Relaxed structures: Pnma Bi2S3(100) on P63mc PbI2(0001) [4H polytype]

2 cells of Bi2S3(100) on 5 of PbI2(0001), with [010] along [1-100]; the film is strained by +2.9% and −0.7% in the plane and −0.5% along its normal. The learned potential PET-MAD placed the film on the substrate, for up to three pairs of terminations. DFT then relaxed up to 6 Å on each side of the interface, with the rest of the substrate held and the rest of the film rigid, and the same atoms of each slab alone.

The interface (32 Bi, 40 I, 20 Pb and 48 S atoms), relaxed in r2SCAN+rVV10:
140
Lattice="0 7.915 0 -11.4243 -3.9575 0 0 0 64" pbc="T T F"
I -6.857 -1.323 7.141
I -9.142 2.634 7.141
I -4.572 2.634 7.141
I -0.002 2.634 7.141
I -2.287 6.591 7.141
Pb -9.14 -2.643 9.026
Pb -6.855 1.314 9.026
Pb -2.286 1.314 9.026
Pb -4.57 5.272 9.026
Pb -0.001 5.271 9.026
I -9.143 -0.005 10.903
I -4.574 -0.005 10.903
I -6.858 3.953 10.903
I -2.289 3.953 10.903
I -0.004 7.91 10.903
I -9.139 -2.638 14.232
I -6.855 1.319 14.232
I -2.285 1.319 14.232
I -4.57 5.277 14.232
I 0 5.277 14.232
Pb -6.855 -1.319 16.114
Pb -9.139 2.638 16.114
Pb -4.57 2.638 16.114
Pb 0 2.638 16.114
Pb -2.285 6.596 16.114
I -9.139 0 17.994
I -4.57 0 17.994
I 0 0 17.994
I -6.855 3.957 17.994
I -2.285 3.958 17.994
I -6.855 -1.319 21.292
I -9.139 2.638 21.292
I -4.57 2.638 21.292
I 0 2.638 21.292
I -2.285 6.596 21.292
Pb -9.139 -2.638 23.174
Pb -6.855 1.319 23.174
Pb -2.285 1.319 23.174
Pb -4.57 5.277 23.174
Pb 0 5.277 23.174
I -9.139 0 25.055
I -4.57 0 25.055
I 0 0 25.055
I -6.855 3.957 25.055
I -2.285 3.958 25.055
I -4.592 5.331 28.327
I -9.188 -2.714 28.373
I -11.381 1.302 28.394
I -6.908 1.343 28.372
I -2.262 1.362 28.367
Pb -6.913 -1.298 30.183
Pb -4.553 2.692 30.189
Pb -2.264 6.574 30.217
Pb -9.177 2.626 30.324
Pb -0.004 2.61 30.304
I -4.628 0.023 31.968
I -2.282 3.973 32.077
I -9.118 -0.028 32.22
I -6.829 3.986 32.169
I -0.047 7.895 32.163
S -3.723 2.014 34.991
S -3.72 5.964 34.991
Bi -5.411 0.032 35.658
Bi -5.411 3.99 35.687
S -0.777 0.032 35.908
S -0.762 3.988 35.884
S -7.403 -1.948 36.825
S -7.401 2.009 36.824
Bi -1.988 2.018 37.119
Bi -1.988 5.96 37.118
Bi -9.566 0.035 37.652
Bi -9.568 3.991 37.657
S -4.474 0.031 38.021
S -4.465 3.99 38.05
S -10.956 -1.943 38.8
S -10.956 2.009 38.8
Bi -6.262 -1.948 39.183
Bi -6.261 2.007 39.183
S -8.098 0.031 39.842
S -8.096 3.988 39.843
S -2.414 2.027 40.627
S -2.414 5.984 40.627
Bi -0.61 0.049 41.251
Bi -0.61 4.006 41.251
S -5.289 0.033 41.669
S -5.289 3.99 41.669
S -10.212 -1.941 42.485
S -10.212 2.016 42.485
Bi -3.947 2.006 42.848
Bi -3.947 5.964 42.848
Bi -7.958 0.042 43.254
Bi -7.958 4 43.254
S -1.696 0.035 43.616
S -1.696 3.993 43.616
S -6.612 -1.939 44.432
S -6.612 2.019 44.432
Bi -11.299 -1.959 44.852
Bi -11.299 1.999 44.852
S -9.492 0.025 45.472
S -9.492 3.983 45.472
S -3.775 2.002 46.288
S -3.775 5.96 46.288
Bi -5.58 0.021 46.911
Bi -5.58 3.979 46.911
S -0.898 0.043 47.33
S -0.898 4.001 47.33
S -7.405 -1.943 48.143
S -7.405 2.014 48.143
Bi -2.242 2.02 48.507
Bi -2.242 5.977 48.507
Bi -9.655 0.033 48.914
Bi -9.655 3.99 48.914
S -4.494 0.042 49.278
S -4.494 3.999 49.278
S -11.001 -1.944 50.09
S -11.001 2.013 50.09
Bi -6.321 -1.929 50.506
Bi -6.321 2.029 50.506
S -8.125 0.048 51.135
S -8.125 4.005 51.135
S -2.393 2.024 51.932
S -2.393 5.981 51.932
Bi -0.567 0.043 52.595
Bi -0.567 4 52.595
S -5.277 0.045 52.987
S -5.277 4.003 52.987
S -10.198 -1.933 53.759
S -10.198 2.025 53.759
Bi -3.87 2.022 54.128
Bi -3.87 5.979 54.128
Bi -7.704 0.045 54.704
Bi -7.704 4.002 54.704
S -1.724 0.048 54.939
S -1.724 4.005 54.939
S -6.501 -1.932 55.919
S -6.501 2.025 55.919
Bi -11.143 -1.937 56.113
Bi -11.143 2.021 56.113
S -9.485 0.044 56.837
S -9.485 4.001 56.837

The strained slab of Pnma Bi2S3(100) alone (32 Bi and 48 S atoms), relaxed in r2SCAN+rVV10:
80
Lattice="0 7.915 0 -11.4243 -3.9575 0 0 0 35.84" pbc="T T F"
S -3.713 2.02 6.979
S -3.713 5.977 6.978
Bi -5.376 0.041 7.7
Bi -5.376 3.999 7.699
S -0.738 0.04 7.891
S -0.738 3.998 7.892
S -7.39 -1.94 8.865
S -7.389 2.019 8.865
Bi -1.952 2.019 9.105
Bi -1.952 5.977 9.105
Bi -9.545 0.043 9.689
Bi -9.546 4 9.688
S -4.45 0.04 10.056
S -4.45 3.998 10.055
S -10.95 -1.937 10.822
S -10.95 2.02 10.822
Bi -6.248 -1.94 11.215
Bi -6.248 2.017 11.215
S -8.081 0.04 11.881
S -8.082 3.997 11.88
S -2.383 2.039 12.664
S -2.383 5.997 12.664
Bi -0.579 0.061 13.288
Bi -0.579 4.019 13.288
S -5.258 0.045 13.706
S -5.258 4.003 13.706
S -10.181 -1.929 14.523
S -10.181 2.028 14.523
Bi -3.916 2.019 14.885
Bi -3.916 5.976 14.885
Bi -7.927 0.054 15.292
Bi -7.927 4.012 15.292
S -1.665 0.048 15.653
S -1.665 4.005 15.653
S -6.581 -1.926 16.47
S -6.581 2.031 16.47
Bi -11.268 -1.946 16.889
Bi -11.268 2.011 16.889
S -9.461 0.038 17.509
S -9.461 3.995 17.509
S -3.744 2.015 18.325
S -3.744 5.972 18.325
Bi -5.549 0.034 18.949
Bi -5.549 3.991 18.949
S -0.867 0.056 19.367
S -0.867 4.013 19.367
S -7.374 -1.931 20.18
S -7.374 2.027 20.18
Bi -2.211 2.032 20.545
Bi -2.211 5.99 20.545
Bi -9.624 0.045 20.951
Bi -9.624 4.003 20.951
S -4.463 0.054 21.315
S -4.463 4.012 21.315
S -10.97 -1.932 22.128
S -10.97 2.026 22.128
Bi -6.29 -1.916 22.544
Bi -6.29 2.041 22.544
S -8.094 0.06 23.173
S -8.094 4.018 23.173
S -2.362 2.036 23.97
S -2.362 5.994 23.97
Bi -0.536 0.055 24.632
Bi -0.536 4.012 24.632
S -5.246 0.058 25.025
S -5.246 4.015 25.025
S -10.167 -1.92 25.797
S -10.167 2.037 25.797
Bi -3.839 2.034 26.165
Bi -3.839 5.992 26.165
Bi -7.673 0.057 26.742
Bi -7.673 4.014 26.742
S -1.693 0.06 26.976
S -1.693 4.017 26.976
S -6.47 -1.92 27.957
S -6.47 2.038 27.957
Bi -11.112 -1.924 28.151
Bi -11.112 2.033 28.151
S -9.454 0.056 28.875
S -9.454 4.013 28.875
